Relaxed point defects in PbZn5HgIn8Se20 (I-4)

Each is one defect in a periodic cell, named by the atoms that it adds and removes. Nearby atoms may have rearranged, and its site needn't be the most stable one. Unless it was free, the lattice is the bulk crystal's, which may come from another functional.

One interstitial Ag atom (AgHg2In16Pb2Se40Zn10, net moment 1 μB), relaxed in r2SCAN+rVV10 with the lattice free:
71
Lattice="0.0002 0.0068 11.6354 -0.0005 12.8291 0.0075 -12.8306 12.8228 -11.6282" pbc="T T T"
Se -12.297 17.454 -10.128
In -11.51 15.434 -8.7
Se -9.425 16.188 -7.357
Se -8.558 12.087 -7.332
Se -11.076 19.736 -7.33
Se -11.972 23.889 -7.349
Zn -7.763 10.424 -5.761
Zn -12.802 12.836 -5.847
In -8.986 14.125 -5.818
Zn -10.306 17.913 -5.821
In -11.528 21.806 -5.811
Se -9.471 9.469 -4.277
Se -5.875 11.048 -4.294
Se -11.056 13.638 -4.295
Se -6.903 14.613 -4.332
Se -12.032 17.077 -4.325
Se -8.607 18.704 -4.215
In -10.248 11.564 -2.972
In -5.055 9.005 -2.895
In -7.742 16.628 -2.909
Hg -12.743 19.22 -2.937
Se -2.056 5.595 -1.557
Se -7.155 8.21 -1.572
Se -8.214 12.339 -1.564
Se -4.571 13.364 -1.578
Se -5.648 17.446 -1.6
Se -12.318 23.547 -1.557
Se -2.977 9.768 -1.526
Se -9.812 15.893 -1.523
Se -10.656 20.046 -1.505
In -2.456 7.651 -0.091
In -7.695 10.266 -0.068
Zn -3.806 11.556 -0.089
Zn -6.483 19.193 -0.087
Zn -1.282 3.908 -0.009
Pb -12.791 12.848 -0.021
Zn -8.91 14.154 -0.041
In -5.141 15.404 -0.041
In -10.243 17.99 -0.022
Zn -11.476 21.756 -0.009
Se -5.694 11.069 1.344
Se -4.544 6.953 1.355
Se -7.21 15.029 1.44
Se -0.464 8.192 1.501
Se -9.747 9.834 1.487
Se -2.076 12.324 1.547
Se -10.683 13.346 1.546
Se -3.027 15.798 1.457
Se -8.186 18.48 1.535
Ag -5.139 9.024 2.797
In -9.085 20.539 2.834
In -3.768 4.983 2.909
In -1.175 10.254 2.9
Hg -6.466 13.08 3.073
Se -0.757 1.779 4.243
Se -5.882 16.994 4.164
Se -1.766 5.905 4.28
Se -4.206 13.605 4.292
Se -7.154 8.553 4.371
Se -3.154 9.519 4.433
In -1.223 3.843 5.792
Zn -5.055 15.335 5.795
Zn -2.415 7.651 5.912
In -3.819 11.624 5.861
Pb -6.365 19.155 5.863
Se -3.318 3.408 7.293
Se -0.7 8.559 7.356
Se -1.728 12.077 7.355
Se -4.164 6.935 7.467
In -2.546 14.17 8.656
Se -0.456 2.141 10.052
